Relaxed structures from a DFT study of the gas-phase silylation MoO2F2 + SiH2Cl2 → MoO2(SiHCl2)F + HF

They can include metastable forms and fragments. Learned potentials proposed many of the starting structures.

A free molecule (2 Cl, 1 F, 1 H, 1 Mo, 2 O and 1 Si atoms, singlet), relaxed in ωB97X-D3(BJ):
8
pbc="F F F"
Mo -1.056 0.333 0.748
Cl 2.583 0.223 0.304
Si 0.908 -0.442 -0.66
H 1.025 -1.893 -0.898
Cl 0.725 0.525 -2.451
F -1.058 2.17 0.961
O -2.313 -0.329 -0.12
O -0.815 -0.587 2.116

The products' complex (2 Cl, 2 F, 2 H, 1 Mo, 2 O and 1 Si atoms, singlet), relaxed in ωB97X-D3(BJ):
10
pbc="F F F"
Mo 0.267 -0.863 1.028
F -1.182 -1.171 2.147
F -1.721 -0.968 -0.408
O 1.519 -0.247 1.944
O 0.898 -2.134 0.159
Cl -0.404 2.665 0.295
Si 0.572 1.092 -0.577
H -1.53 -0.593 -1.262
H 1.946 1.5 -0.919
Cl -0.366 0.719 -2.407
